Relaxed structures from a DFT study of one N2 molecule in organosilicate glass (SiCOH) with CH2 as a quarter of its bridges (modelled as Si32C16O48H32)

They can include metastable forms, forms that only their symmetry keeps from distorting, and reference structures, such as a clean host or a free molecule. Many lattices were held, and may come from another functional. Learned potentials proposed many of the starting structures, and made any amorphous part.

A cell of the film with one added N2 (16 C, 32 H, 2 N, 48 O and 32 Si atoms), relaxed in r2SCAN+rVV10:
130
Lattice="12.0024 0.1335 0.069 0.1336 11.9619 -0.0575 0.0689 -0.0571 11.9627" pbc="T T T"
Si 3.215 9.57 0.04
H 7.17 0.104 0.112
H 1.13 5.422 0.102
C 4.752 8.571 0.337
H 4.385 7.53 0.384
O 10.451 9.996 0.405
C 8.243 11.748 0.521
O 5.274 2.709 0.577
H 8.746 0.68 0.66
O 6.364 4.96 1.426
O 2.35 9.737 1.414
Si 10.409 6.454 1.504
O 7.123 7.486 1.462
Si 5.95 8.608 1.748
H 9.119 4.413 1.778
Si 5.704 3.544 1.873
O 11.876 5.966 2.014
Si 10.475 9.549 1.953
O 10.219 7.962 2.069
O 6.664 10.032 2.055
C 9.082 5.415 2.223
Si 7.351 6.028 2.167
Si 7.915 11.073 2.203
O 11.907 9.951 2.566
O 6.801 2.685 2.678
O 2.288 5.28 2.747
Si 1.434 9.322 2.689
O 9.265 10.31 2.722
O 4.425 3.781 2.815
O 1.423 7.729 2.961
Si 0.973 6.174 3.094
O 5.168 8.124 3.107
H 9.3 5.305 3.294
O 7.442 0.23 3.377
Si 3.457 4.695 3.723
O 6.843 6.187 3.723
H 4.31 11.671 3.656
Si 7.177 1.74 3.937
H 9.165 3.099 4.016
O 1.987 10.09 3.988
Si 5.513 6.978 4.213
H 5.355 10.407 4.263
O 4.285 5.948 4.355
H 11.456 5.084 4.537
C 4.588 11.127 4.572
H 2.199 2.866 4.676
C 0.262 5.647 4.736
C 8.63 2.502 4.766
O 5.898 1.61 4.941
H 9.321 1.69 5.038
C 2.675 3.767 5.09
N 8.491 8.889 5.134
Si 3.078 10.234 5.162
H 11.789 6.629 5.315
N 9.43 8.318 5.302
O 5.811 7.65 5.656
O 3.44 8.747 5.719
Si 5.195 0.409 5.77
H 3.422 3.424 5.817
Si 1.367 4.763 5.949
H 9.665 5.583 6.001
H 7.93 5.842 6.147
Si 8.508 3.429 6.409
O 2.397 11.066 6.389
C 8.772 5.267 6.555
Si 4.683 8.268 6.646
O 4.018 1.062 6.702
O 6.428 11.719 6.741
O 0.519 3.759 6.931
O 2.045 5.907 6.876
H 11.098 0.224 6.983
H 6.121 3.584 7.105
O 9.801 2.814 7.212
H 9.538 11.801 7.24
H 6.766 1.954 7.339
Si 2.721 0.346 7.377
O 1.484 1.363 7.409
C 7.004 3.019 7.429
O 5.21 9.533 7.483
O 4.209 7.138 7.677
C 10.351 0.133 7.783
Si 6.336 10.606 7.931
O 7.759 9.866 8.037
Si 0.875 2.69 8.098
Si 2.714 6.694 8.099
H 11.345 6.236 8.225
Si 8.967 5.809 8.354
O 8.408 7.342 8.411
Si 10.104 1.848 8.481
O 1.809 7.982 8.459
O 10.216 9.301 8.526
H 1.229 10.534 8.487
O 3.22 11.772 8.801
H 10.968 4.657 8.857
Si 8.695 8.848 8.896
Si 10.86 10.762 8.946
O 11.566 2.405 9.024
C 10.727 5.721 8.981
O 1.998 3.298 9.08
Si 7.408 3.354 9.199
O 8.013 4.875 9.313
O 2.885 5.771 9.396
C 0.603 10.319 9.359
C 5.929 11.327 9.583
C 8.745 2.151 9.748
H 6.441 0.247 9.758
Si 1.187 8.632 9.824
H 8.309 1.183 10.016
O 6.044 3.247 10.101
H 0.884 11.05 10.127
Si 4.224 11.851 10.079
Si 2.338 4.462 10.167
O 10.005 11.304 10.245
H 6.29 10.607 10.326
O 12.078 7.744 10.482
O 4.146 1.433 10.594
Si 11.499 6.221 10.606
H 9.211 2.523 10.672
C 8.406 9.018 10.719
O 2.376 8.702 10.936
H 7.334 8.983 10.933
Si 4.793 2.839 11.033
O 3.605 3.936 11.044
C 0.842 4.909 11.131
H 8.824 8.122 11.198
O 3.65 10.959 11.321
H 0.34 3.98 11.442
H 5.388 8.54 11.357
Si 9.282 10.49 11.446
O 10.413 6.294 11.848
